Relaxed structures from a DFT study of O2 adsorbed on α-quartz SiO2(0001) with 9.7 geminal silanols per nm²

They can include metastable forms and reference structures, such as a clean host or a free molecule. Learned potentials proposed many of the starting structures, and made any amorphous part.

A slab (H28O86Si35, net moment 2 μB), relaxed in r2SCAN+rVV10 with the first 56 atoms held:
149
Lattice="12.8783 0 0 -6.4392 11.153 0 0 0 26" pbc="T T F"
O 4.898 0.035 5
H 0.004 0.703 5.009
O 0.299 1.628 5
H 8.283 2.296 5.009
O 8.578 3.221 5
H 3.683 3.89 5.009
O 3.978 4.815 5
H -0.916 5.483 5.009
O -0.621 6.408 5
H 7.363 7.076 5.009
O 7.658 8.001 5
H 2.764 8.669 5.009
O 3.058 9.595 5
H -1.836 10.263 5.009
H 6.634 0.006 5.192
H 2.035 1.599 5.192
H 10.314 3.192 5.192
H 5.714 4.786 5.192
H 1.115 6.379 5.192
H -3.485 7.972 5.192
H 4.794 9.565 5.192
O 7.541 0.274 5.441
O 2.942 1.867 5.441
O -1.658 3.46 5.441
O 6.621 5.053 5.441
O 2.022 6.647 5.441
O -2.578 8.24 5.441
O 5.701 9.833 5.441
Si 4.106 0.968 6.098
Si -0.493 2.562 6.098
Si 7.786 4.155 6.098
Si 3.187 5.748 6.098
Si -1.413 7.341 6.098
Si 6.866 8.935 6.098
Si 2.267 10.528 6.098
O 9.677 0.513 6.697
O 5.077 2.107 6.697
O 0.478 3.7 6.697
O 8.757 5.293 6.697
O 4.157 6.887 6.697
O -0.442 8.48 6.697
O -5.042 10.073 6.697
O -0.869 1.538 7.291
O 7.41 3.131 7.291
O 2.81 4.724 7.291
O -1.789 6.317 7.291
O 6.49 7.911 7.291
O 1.891 9.504 7.291
O -2.709 11.097 7.291
Si 10.744 0.739 7.89
Si 6.144 2.333 7.89
Si 1.545 3.926 7.89
Si -3.054 5.519 7.89
Si 5.224 7.113 7.89
Si 0.625 8.706 7.89
Si -3.974 10.299 7.89
O 6.619 0.913 8.484
O 2.017 2.506 8.484
O 10.296 4.099 8.485
O 5.696 5.693 8.484
O 1.097 7.286 8.485
O -3.502 8.879 8.485
O 4.778 10.472 8.485
O 10.066 1.574 9.095
O 5.466 3.167 9.096
O 0.867 4.761 9.095
O 9.146 6.354 9.095
O 4.546 7.947 9.096
O -0.053 9.541 9.095
O -4.651 11.134 9.096
Si 1.749 1.475 9.699
Si 10.027 3.068 9.699
Si 5.428 4.662 9.699
Si 0.829 6.255 9.7
Si -3.771 7.848 9.7
Si 4.508 9.441 9.7
Si -0.09 11.036 9.698
O 4.897 0.093 10.373
O 0.297 1.682 10.377
O 8.576 3.275 10.378
O 3.977 4.869 10.377
O -0.622 6.464 10.379
O 7.656 8.056 10.377
O 3.056 9.649 10.376
O 7.492 0.12 10.817
O 2.893 1.715 10.816
O -1.707 3.305 10.817
O 6.573 4.9 10.816
O 1.973 6.492 10.817
O -2.627 8.086 10.818
O 5.651 9.678 10.819
Si 4.19 1.032 11.483
Si -0.41 2.626 11.485
Si 7.869 4.22 11.485
Si 3.27 5.812 11.485
Si -1.33 7.407 11.486
Si 6.948 8.998 11.486
Si 2.35 10.592 11.485
O 9.859 0.534 11.988
O 5.259 2.127 11.991
O 0.66 3.722 11.987
O 8.94 5.314 11.988
O 4.34 6.907 11.989
O -0.262 8.503 11.991
O -4.862 10.094 11.99
O 3.739 0.2 12.792
O -0.86 1.8 12.799
O 7.417 3.395 12.799
O 2.82 4.985 12.799
O -1.78 6.579 12.8
O 6.499 8.17 12.8
O 1.9 9.765 12.799
Si 10.769 0.892 13.283
Si 6.17 2.485 13.285
Si 1.57 4.078 13.282
Si -3.029 5.671 13.283
Si 5.249 7.264 13.284
Si 0.65 8.86 13.284
Si -3.949 10.45 13.283
O 6.917 1.238 13.994
O 2.312 2.827 13.99
O -2.288 4.421 13.993
O 5.989 6.015 13.997
O 1.391 7.608 13.993
O -3.211 9.199 13.995
O 5.07 10.796 13.994
H 6.504 0.374 14.194
H 1.902 1.96 14.182
H 10.181 3.553 14.182
H 5.58 5.147 14.185
H 0.981 6.741 14.183
H -3.621 8.331 14.183
H 4.661 9.928 14.183
H 0.612 0.002 14.28
O 1.566 0.196 14.291
H 8.889 1.594 14.281
O 9.843 1.79 14.289
H 4.29 3.19 14.282
O 5.245 3.381 14.294
H -0.308 4.778 14.285
O 0.646 4.973 14.292
H 7.969 6.37 14.284
O 8.923 6.567 14.291
H 3.37 7.967 14.284
O 4.324 8.163 14.291
H -1.224 9.566 14.293
O -0.27 9.758 14.295
O 4.319 0.591 15.862
O 3.733 1.428 16.5

A slab (H28O86Si35, net moment 2 μB), relaxed in r2SCAN+rVV10 with the first 56 atoms held:
149
Lattice="12.8783 0 0 -6.4392 11.153 0 0 0 26" pbc="T T F"
O 4.898 0.035 5
H 0.004 0.703 5.009
O 0.299 1.628 5
H 8.283 2.296 5.009
O 8.578 3.221 5
H 3.683 3.89 5.009
O 3.978 4.815 5
H -0.916 5.483 5.009
O -0.621 6.408 5
H 7.363 7.076 5.009
O 7.658 8.001 5
H 2.764 8.669 5.009
O 3.058 9.595 5
H -1.836 10.263 5.009
H 6.634 0.006 5.192
H 2.035 1.599 5.192
H 10.314 3.192 5.192
H 5.714 4.786 5.192
H 1.115 6.379 5.192
H -3.485 7.972 5.192
H 4.794 9.565 5.192
O 7.541 0.274 5.441
O 2.942 1.867 5.441
O -1.658 3.46 5.441
O 6.621 5.053 5.441
O 2.022 6.647 5.441
O -2.578 8.24 5.441
O 5.701 9.833 5.441
Si 4.106 0.968 6.098
Si -0.493 2.562 6.098
Si 7.786 4.155 6.098
Si 3.187 5.748 6.098
Si -1.413 7.341 6.098
Si 6.866 8.935 6.098
Si 2.267 10.528 6.098
O 9.677 0.513 6.697
O 5.077 2.107 6.697
O 0.478 3.7 6.697
O 8.757 5.293 6.697
O 4.157 6.887 6.697
O -0.442 8.48 6.697
O -5.042 10.073 6.697
O -0.869 1.538 7.291
O 7.41 3.131 7.291
O 2.81 4.724 7.291
O -1.789 6.317 7.291
O 6.49 7.911 7.291
O 1.891 9.504 7.291
O -2.709 11.097 7.291
Si 10.744 0.739 7.89
Si 6.144 2.333 7.89
Si 1.545 3.926 7.89
Si -3.054 5.519 7.89
Si 5.224 7.113 7.89
Si 0.625 8.706 7.89
Si -3.974 10.299 7.89
O 6.619 0.913 8.483
O 2.017 2.506 8.484
O 10.296 4.099 8.485
O 5.696 5.693 8.484
O 1.097 7.286 8.485
O -3.502 8.879 8.485
O 4.778 10.472 8.485
O 10.066 1.574 9.095
O 5.466 3.167 9.096
O 0.867 4.761 9.096
O 9.146 6.354 9.095
O 4.546 7.947 9.096
O -0.052 9.541 9.095
O -4.652 11.134 9.096
Si 1.749 1.475 9.699
Si 10.027 3.068 9.699
Si 5.428 4.662 9.699
Si 0.828 6.255 9.7
Si -3.771 7.848 9.7
Si 4.507 9.441 9.7
Si -0.09 11.036 9.698
O 4.897 0.093 10.373
O 0.297 1.682 10.377
O 8.576 3.275 10.377
O 3.977 4.869 10.377
O -0.623 6.464 10.378
O 7.656 8.056 10.377
O 3.056 9.65 10.376
O 7.491 0.12 10.817
O 2.892 1.715 10.816
O -1.707 3.305 10.817
O 6.572 4.9 10.816
O 1.972 6.492 10.817
O -2.628 8.086 10.818
O 5.65 9.678 10.818
Si 4.19 1.032 11.483
Si -0.41 2.626 11.485
Si 7.869 4.22 11.484
Si 3.27 5.812 11.485
Si -1.33 7.407 11.486
Si 6.948 8.998 11.486
Si 2.35 10.592 11.485
O 9.86 0.534 11.988
O 5.258 2.127 11.991
O 0.66 3.721 11.988
O 8.94 5.314 11.987
O 4.339 6.907 11.988
O -0.262 8.503 11.991
O -4.862 10.094 11.99
O 3.738 0.2 12.792
O -0.86 1.799 12.799
O 7.417 3.394 12.799
O 2.82 4.985 12.799
O -1.781 6.579 12.8
O 6.499 8.17 12.799
O 1.9 9.766 12.799
Si 10.769 0.893 13.283
Si 6.17 2.485 13.284
Si 1.57 4.078 13.282
Si -3.03 5.672 13.283
Si 5.249 7.265 13.284
Si 0.65 8.86 13.284
Si -3.949 10.45 13.283
O 6.917 1.238 13.994
O 2.312 2.827 13.992
O -2.289 4.422 13.994
O 5.988 6.015 13.996
O 1.391 7.608 13.993
O -3.212 9.2 13.996
O 5.07 10.796 13.995
H 6.504 0.374 14.194
H 1.901 1.96 14.181
H 10.18 3.554 14.183
H 5.579 5.146 14.185
H 0.981 6.741 14.183
H -3.622 8.332 14.183
H 4.661 9.928 14.184
H 0.611 0.003 14.279
O 1.565 0.197 14.29
H 8.889 1.594 14.282
O 9.843 1.79 14.289
H 4.29 3.189 14.28
O 5.244 3.382 14.293
H -0.308 4.778 14.284
O 0.646 4.974 14.291
H 7.969 6.371 14.284
O 8.923 6.568 14.291
H 3.37 7.968 14.284
O 4.324 8.164 14.29
H -1.225 9.565 14.294
O -0.27 9.757 14.295
O 4.303 0.616 15.829
O 3.72 1.397 16.538

A slab (H28O86Si35, net moment 2 μB), relaxed in r2SCAN+rVV10 with the first 56 atoms held:
149
Lattice="12.8783 0 0 -6.4392 11.153 0 0 0 26" pbc="T T F"
O 4.898 0.035 5
H 0.004 0.703 5.009
O 0.299 1.628 5
H 8.283 2.296 5.009
O 8.578 3.221 5
H 3.683 3.89 5.009
O 3.978 4.815 5
H -0.916 5.483 5.009
O -0.621 6.408 5
H 7.363 7.076 5.009
O 7.658 8.001 5
H 2.764 8.669 5.009
O 3.058 9.595 5
H -1.836 10.263 5.009
H 6.634 0.006 5.192
H 2.035 1.599 5.192
H 10.314 3.192 5.192
H 5.714 4.786 5.192
H 1.115 6.379 5.192
H -3.485 7.972 5.192
H 4.794 9.565 5.192
O 7.541 0.274 5.441
O 2.942 1.867 5.441
O -1.658 3.46 5.441
O 6.621 5.053 5.441
O 2.022 6.647 5.441
O -2.578 8.24 5.441
O 5.701 9.833 5.441
Si 4.106 0.968 6.098
Si -0.493 2.562 6.098
Si 7.786 4.155 6.098
Si 3.187 5.748 6.098
Si -1.413 7.341 6.098
Si 6.866 8.935 6.098
Si 2.267 10.528 6.098
O 9.677 0.513 6.697
O 5.077 2.107 6.697
O 0.478 3.7 6.697
O 8.757 5.293 6.697
O 4.157 6.887 6.697
O -0.442 8.48 6.697
O -5.042 10.073 6.697
O -0.869 1.538 7.291
O 7.41 3.131 7.291
O 2.81 4.724 7.291
O -1.789 6.317 7.291
O 6.49 7.911 7.291
O 1.891 9.504 7.291
O -2.709 11.097 7.291
Si 10.744 0.739 7.89
Si 6.144 2.333 7.89
Si 1.545 3.926 7.89
Si -3.054 5.519 7.89
Si 5.224 7.113 7.89
Si 0.625 8.706 7.89
Si -3.974 10.299 7.89
O 6.616 0.914 8.487
O 2.016 2.506 8.486
O 10.296 4.099 8.486
O 5.7 5.693 8.482
O 1.096 7.286 8.484
O -3.502 8.88 8.486
O 4.777 10.472 8.486
O 10.064 1.574 9.095
O 5.466 3.168 9.095
O 0.867 4.761 9.096
O 9.147 6.355 9.096
O 4.547 7.947 9.096
O -0.053 9.541 9.096
O -4.652 11.134 9.096
Si 1.748 1.474 9.7
Si 10.026 3.067 9.7
Si 5.429 4.663 9.697
Si 0.828 6.255 9.7
Si -3.769 7.848 9.701
Si 4.509 9.441 9.7
Si -0.091 11.035 9.701
O 4.898 0.09 10.382
O 0.296 1.679 10.378
O 8.575 3.276 10.378
O 3.977 4.875 10.37
O -0.622 6.462 10.38
O 7.659 8.055 10.38
O 3.058 9.648 10.38
O 7.493 0.118 10.819
O 2.891 1.712 10.818
O -1.709 3.303 10.818
O 6.571 4.9 10.817
O 1.973 6.496 10.816
O -2.624 8.087 10.818
O 5.654 9.679 10.817
Si 4.189 1.034 11.488
Si -0.412 2.622 11.486
Si 7.868 4.22 11.485
Si 3.27 5.814 11.481
Si -1.329 7.405 11.488
Si 6.95 8.999 11.487
Si 2.351 10.591 11.487
O 9.859 0.533 11.99
O 5.257 2.131 11.992
O 0.657 3.718 11.988
O 8.937 5.316 11.989
O 4.337 6.908 11.992
O -0.257 8.498 11.994
O -4.859 10.095 11.99
O 3.737 0.209 12.802
O -0.862 1.798 12.801
O 7.417 3.394 12.8
O 2.818 4.978 12.787
O -1.782 6.579 12.801
O 6.498 8.174 12.801
O 1.9 9.765 12.802
Si 10.766 0.892 13.286
Si 6.168 2.489 13.286
Si 1.567 4.079 13.28
Si -3.034 5.674 13.284
Si 5.248 7.267 13.286
Si 0.652 8.859 13.289
Si -3.951 10.454 13.286
O 6.91 1.239 13.997
O 2.303 2.834 14.005
O -2.295 4.424 13.997
O 5.99 6.017 13.996
O 1.391 7.612 14.007
O -3.211 9.206 14
O 5.067 10.797 14.001
H 6.5 0.371 14.187
H 1.896 1.964 14.188
H 10.175 3.556 14.184
H 5.576 5.154 14.192
H 0.986 6.74 14.189
H -3.619 8.337 14.186
H 4.658 9.928 14.185
H 0.608 0.002 14.285
O 1.561 0.199 14.291
H 8.886 1.595 14.284
O 9.84 1.792 14.29
H 4.29 3.199 14.286
O 5.245 3.386 14.297
H -0.312 4.788 14.273
O 0.642 4.982 14.284
H 7.966 6.377 14.285
O 8.92 6.574 14.29
H 3.375 7.963 14.301
O 4.326 8.169 14.291
H -1.228 9.564 14.287
O -0.274 9.76 14.293
O 3.368 5.525 15.806
O 2.92 5.109 16.844

A slab (H28O86Si35, net moment 2 μB), relaxed in r2SCAN+rVV10 with the first 56 atoms held:
149
Lattice="12.8783 0 0 -6.4392 11.153 0 0 0 26" pbc="T T F"
O 4.898 0.035 5
H 0.004 0.703 5.009
O 0.299 1.628 5
H 8.283 2.296 5.009
O 8.578 3.221 5
H 3.683 3.89 5.009
O 3.978 4.815 5
H -0.916 5.483 5.009
O -0.621 6.408 5
H 7.363 7.076 5.009
O 7.658 8.001 5
H 2.764 8.669 5.009
O 3.058 9.595 5
H -1.836 10.263 5.009
H 6.634 0.006 5.192
H 2.035 1.599 5.192
H 10.314 3.192 5.192
H 5.714 4.786 5.192
H 1.115 6.379 5.192
H -3.485 7.972 5.192
H 4.794 9.565 5.192
O 7.541 0.274 5.441
O 2.942 1.867 5.441
O -1.658 3.46 5.441
O 6.621 5.053 5.441
O 2.022 6.647 5.441
O -2.578 8.24 5.441
O 5.701 9.833 5.441
Si 4.106 0.968 6.098
Si -0.493 2.562 6.098
Si 7.786 4.155 6.098
Si 3.187 5.748 6.098
Si -1.413 7.341 6.098
Si 6.866 8.935 6.098
Si 2.267 10.528 6.098
O 9.677 0.513 6.697
O 5.077 2.107 6.697
O 0.478 3.7 6.697
O 8.757 5.293 6.697
O 4.157 6.887 6.697
O -0.442 8.48 6.697
O -5.042 10.073 6.697
O -0.869 1.538 7.291
O 7.41 3.131 7.291
O 2.81 4.724 7.291
O -1.789 6.317 7.291
O 6.49 7.911 7.291
O 1.891 9.504 7.291
O -2.709 11.097 7.291
Si 10.744 0.739 7.89
Si 6.144 2.333 7.89
Si 1.545 3.926 7.89
Si -3.054 5.519 7.89
Si 5.224 7.113 7.89
Si 0.625 8.706 7.89
Si -3.974 10.299 7.89
O 6.617 0.914 8.486
O 2.017 2.506 8.486
O 10.296 4.099 8.486
O 5.698 5.693 8.484
O 1.097 7.286 8.485
O -3.501 8.879 8.485
O 4.777 10.472 8.486
O 10.066 1.574 9.095
O 5.466 3.168 9.095
O 0.868 4.761 9.096
O 9.147 6.354 9.096
O 4.547 7.947 9.096
O -0.053 9.541 9.096
O -4.652 11.134 9.096
Si 1.748 1.475 9.7
Si 10.027 3.068 9.7
Si 5.429 4.663 9.698
Si 0.829 6.256 9.7
Si -3.77 7.848 9.7
Si 4.508 9.441 9.7
Si -0.091 11.035 9.7
O 4.898 0.091 10.379
O 0.296 1.681 10.378
O 8.575 3.276 10.378
O 3.977 4.872 10.374
O -0.622 6.463 10.379
O 7.657 8.057 10.377
O 3.057 9.649 10.377
O 7.492 0.119 10.819
O 2.892 1.713 10.819
O -1.708 3.304 10.819
O 6.572 4.9 10.817
O 1.974 6.496 10.816
O -2.626 8.086 10.818
O 5.652 9.679 10.818
Si 4.19 1.034 11.487
Si -0.41 2.624 11.486
Si 7.869 4.219 11.485
Si 3.27 5.813 11.484
Si -1.329 7.406 11.486
Si 6.95 8.999 11.485
Si 2.35 10.591 11.486
O 9.859 0.533 11.99
O 5.257 2.131 11.992
O 0.66 3.718 11.99
O 8.939 5.315 11.988
O 4.341 6.905 11.992
O -0.259 8.5 11.991
O -4.859 10.096 11.988
O 3.739 0.207 12.801
O -0.861 1.798 12.801
O 7.419 3.393 12.8
O 2.817 4.982 12.792
O -1.781 6.58 12.8
O 6.501 8.172 12.799
O 1.9 9.764 12.801
Si 10.768 0.892 13.285
Si 6.169 2.487 13.286
Si 1.568 4.08 13.284
Si -3.031 5.673 13.283
Si 5.252 7.266 13.285
Si 0.651 8.859 13.286
Si -3.95 10.454 13.284
O 6.911 1.237 13.995
O 2.306 2.835 14.007
O -2.29 4.423 13.995
O 5.996 6.018 13.997
O 1.389 7.61 14.003
O -3.212 9.204 13.997
O 5.068 10.797 14
H 6.502 0.369 14.184
H 1.899 1.964 14.189
H 10.18 3.555 14.183
H 5.582 5.154 14.195
H 0.981 6.739 14.184
H -3.62 8.336 14.184
H 4.661 9.927 14.185
H 0.61 0.003 14.285
O 1.564 0.2 14.29
H 8.889 1.595 14.284
O 9.842 1.792 14.29
H 4.292 3.195 14.289
O 5.248 3.383 14.298
H -0.316 4.785 14.272
O 0.638 4.98 14.287
H 7.969 6.373 14.284
O 8.922 6.57 14.291
H 3.378 7.96 14.3
O 4.329 8.167 14.292
H -1.227 9.563 14.286
O -0.274 9.759 14.292
O 3.32 5.49 15.787
O 2.905 5.047 16.829

A slab (H28O86Si35), relaxed in r2SCAN+rVV10 with the first 56 atoms held:
149
Lattice="12.8783 0 0 -6.4392 11.153 0 0 0 26" pbc="T T F"
O 4.898 0.035 5
H 0.004 0.703 5.009
O 0.299 1.628 5
H 8.283 2.296 5.009
O 8.578 3.221 5
H 3.683 3.89 5.009
O 3.978 4.815 5
H -0.916 5.483 5.009
O -0.621 6.408 5
H 7.363 7.076 5.009
O 7.658 8.001 5
H 2.764 8.669 5.009
O 3.058 9.595 5
H -1.836 10.263 5.009
H 6.634 0.006 5.192
H 2.035 1.599 5.192
H 10.314 3.192 5.192
H 5.714 4.786 5.192
H 1.115 6.379 5.192
H -3.485 7.972 5.192
H 4.794 9.565 5.192
O 7.541 0.274 5.441
O 2.942 1.867 5.441
O -1.658 3.46 5.441
O 6.621 5.053 5.441
O 2.022 6.647 5.441
O -2.578 8.24 5.441
O 5.701 9.833 5.441
Si 4.106 0.968 6.098
Si -0.493 2.562 6.098
Si 7.786 4.155 6.098
Si 3.187 5.748 6.098
Si -1.413 7.341 6.098
Si 6.866 8.935 6.098
Si 2.267 10.528 6.098
O 9.677 0.513 6.697
O 5.077 2.107 6.697
O 0.478 3.7 6.697
O 8.757 5.293 6.697
O 4.157 6.887 6.697
O -0.442 8.48 6.697
O -5.042 10.073 6.697
O -0.869 1.538 7.291
O 7.41 3.131 7.291
O 2.81 4.724 7.291
O -1.789 6.317 7.291
O 6.49 7.911 7.291
O 1.891 9.504 7.291
O -2.709 11.097 7.291
Si 10.744 0.739 7.89
Si 6.144 2.333 7.89
Si 1.545 3.926 7.89
Si -3.054 5.519 7.89
Si 5.224 7.113 7.89
Si 0.625 8.706 7.89
Si -3.974 10.299 7.89
O 6.62 0.915 8.483
O 2.03 2.514 8.493
O 10.323 4.096 8.459
O 5.687 5.692 8.495
O 1.102 7.298 8.512
O -3.512 8.874 8.483
O 4.775 10.469 8.475
O 10.053 1.566 9.088
O 5.466 3.163 9.101
O 0.858 4.765 9.088
O 9.145 6.343 9.099
O 4.536 7.943 9.092
O -0.061 9.554 9.091
O -4.634 11.143 9.101
Si 1.764 1.484 9.71
Si 10.013 3.068 9.663
Si 5.407 4.657 9.704
Si 0.819 6.251 9.712
Si -3.787 7.84 9.695
Si 4.492 9.439 9.686
Si -0.088 11.047 9.705
O 8.543 3.313 10.277
O 7.626 8.03 10.348
O 4.921 0.143 10.414
O 0.3 1.695 10.366
O 3.951 4.847 10.376
O -0.641 6.464 10.371
O 3.041 9.648 10.361
O 7.5 0.133 10.818
O 2.898 1.732 10.84
O -1.756 3.279 10.816
O 6.535 4.892 10.841
O -2.651 8.082 10.82
O 5.632 9.676 10.804
O 1.947 6.452 10.856
Si 7.864 4.207 11.437
Si 4.18 1.042 11.54
Si -0.441 2.621 11.465
Si 3.24 5.749 11.516
Si -1.352 7.398 11.486
Si 6.924 8.976 11.458
Si 2.348 10.585 11.482
O 9.864 0.516 11.993
O 0.581 3.764 11.958
O 8.923 5.299 11.965
O 4.309 6.834 12.042
O -0.283 8.491 11.995
O -4.872 10.057 11.95
O 5.21 2.129 12.153
O 7.487 3.291 12.709
O 3.688 0.156 12.791
O -0.852 1.779 12.783
O 2.792 4.878 12.808
O -1.805 6.562 12.792
O 6.466 8.159 12.772
O 1.893 9.745 12.783
Si 10.784 0.869 13.281
Si 6.289 2.408 13.329
Si 1.473 4.067 13.274
Si -3.053 5.65 13.268
Si 5.237 7.254 13.301
Si 0.645 8.843 13.278
Si -3.989 10.395 13.268
O 7.02 1.143 14.002
O 2.017 2.734 14.017
O -2.305 4.399 13.971
O 6.032 6.055 14.039
O 1.392 7.596 13.984
O -3.244 9.149 13.977
O 5.088 10.762 13.975
H 1.549 1.874 14.068
H 6.574 0.297 14.223
H 10.171 3.533 14.177
H 0.976 6.729 14.177
H -3.649 8.283 14.179
H 4.668 9.901 14.177
O 1.484 0.111 14.264
H 8.93 1.531 14.336
O 9.877 1.756 14.309
H -0.357 4.831 14.296
O 0.596 5.028 14.265
H 5.661 5.195 14.316
H 7.937 6.346 14.274
O 8.896 6.531 14.282
H 3.354 7.968 14.283
O 4.309 8.159 14.298
H -1.221 9.572 14.302
O -0.263 9.743 14.299
H -5.901 11.02 14.261
O 5.656 3.466 14.461
H 3.457 2.155 14.767
O 4.287 1.716 15.084
O 5.022 2.784 15.604

A slab (H28O86Si35, net moment 2 μB), relaxed in r2SCAN+rVV10 with the first 56 atoms held:
149
Lattice="12.8783 0 0 -6.4392 11.153 0 0 0 26" pbc="T T F"
O 4.898 0.035 5
H 0.004 0.703 5.009
O 0.299 1.628 5
H 8.283 2.296 5.009
O 8.578 3.221 5
H 3.683 3.89 5.009
O 3.978 4.815 5
H -0.916 5.483 5.009
O -0.621 6.408 5
H 7.363 7.076 5.009
O 7.658 8.001 5
H 2.764 8.669 5.009
O 3.058 9.595 5
H -1.836 10.263 5.009
H 6.634 0.006 5.192
H 2.035 1.599 5.192
H 10.314 3.192 5.192
H 5.714 4.786 5.192
H 1.115 6.379 5.192
H -3.485 7.972 5.192
H 4.794 9.565 5.192
O 7.541 0.274 5.441
O 2.942 1.867 5.441
O -1.658 3.46 5.441
O 6.621 5.053 5.441
O 2.022 6.647 5.441
O -2.578 8.24 5.441
O 5.701 9.833 5.441
Si 4.106 0.968 6.098
Si -0.493 2.562 6.098
Si 7.786 4.155 6.098
Si 3.187 5.748 6.098
Si -1.413 7.341 6.098
Si 6.866 8.935 6.098
Si 2.267 10.528 6.098
O 9.677 0.513 6.697
O 5.077 2.107 6.697
O 0.478 3.7 6.697
O 8.757 5.293 6.697
O 4.157 6.887 6.697
O -0.442 8.48 6.697
O -5.042 10.073 6.697
O -0.869 1.538 7.291
O 7.41 3.131 7.291
O 2.81 4.724 7.291
O -1.789 6.317 7.291
O 6.49 7.911 7.291
O 1.891 9.504 7.291
O -2.709 11.097 7.291
Si 10.744 0.739 7.89
Si 6.144 2.333 7.89
Si 1.545 3.926 7.89
Si -3.054 5.519 7.89
Si 5.224 7.113 7.89
Si 0.625 8.706 7.89
Si -3.974 10.299 7.89
O 6.617 0.913 8.485
O 2.017 2.506 8.485
O 10.297 4.099 8.485
O 5.696 5.693 8.485
O 1.096 7.286 8.486
O -3.5 8.879 8.483
O 4.777 10.472 8.483
O 10.066 1.574 9.096
O 5.466 3.168 9.095
O 0.866 4.761 9.095
O 9.146 6.354 9.095
O 4.547 7.947 9.096
O -0.052 9.541 9.096
O -4.652 11.133 9.096
Si 1.748 1.475 9.699
Si 10.027 3.068 9.7
Si 5.427 4.662 9.7
Si 0.827 6.255 9.7
Si -3.77 7.849 9.698
Si 4.508 9.442 9.699
Si -0.09 11.036 9.7
O 4.898 0.09 10.378
O 0.297 1.682 10.377
O 8.576 3.277 10.378
O 3.975 4.869 10.377
O -0.624 6.462 10.378
O 7.656 8.06 10.372
O 3.057 9.649 10.377
O 7.493 0.12 10.818
O 2.893 1.713 10.817
O -1.707 3.304 10.818
O 6.571 4.899 10.817
O 1.971 6.491 10.818
O -2.628 8.086 10.817
O 5.652 9.683 10.816
Si 4.19 1.033 11.485
Si -0.41 2.624 11.486
Si 7.869 4.22 11.485
Si 3.268 5.811 11.485
Si -1.331 7.405 11.486
Si 6.95 9.001 11.482
Si 2.351 10.592 11.486
O 9.861 0.532 11.991
O 5.259 2.129 11.989
O 0.66 3.72 11.989
O 8.937 5.316 11.989
O 4.337 6.906 11.989
O -0.26 8.5 11.988
O -4.86 10.094 11.99
O 3.74 0.207 12.799
O -0.859 1.798 12.8
O 7.419 3.393 12.8
O 2.818 4.984 12.799
O -1.782 6.58 12.801
O 6.497 8.168 12.79
O 1.899 9.765 12.799
Si 10.771 0.89 13.286
Si 6.169 2.487 13.283
Si 1.569 4.078 13.284
Si -3.031 5.672 13.284
Si 5.249 7.266 13.281
Si 0.649 8.858 13.283
Si -3.949 10.453 13.283
O 6.908 1.237 13.995
O 2.309 2.829 13.997
O -2.288 4.422 13.993
O 5.99 6.018 13.997
O 1.389 7.609 13.995
O -3.205 9.202 13.991
O 5.073 10.795 13.999
H 6.499 0.368 14.183
H 1.901 1.96 14.184
H 10.181 3.554 14.183
H 5.582 5.15 14.186
H 0.981 6.74 14.183
H -3.622 8.341 14.191
H 4.666 9.926 14.188
O 1.568 0.199 14.291
H 8.892 1.593 14.285
O 9.846 1.789 14.292
H 4.291 3.189 14.285
O 5.244 3.386 14.29
H -0.31 4.781 14.283
O 0.643 4.977 14.29
H 7.967 6.372 14.28
O 8.921 6.565 14.295
H 3.368 7.968 14.276
O 4.322 8.162 14.289
H -1.23 9.56 14.282
O -0.276 9.756 14.29
H -5.823 11.149 14.296
O 7.033 8.679 15.832
O 6.85 7.862 16.7
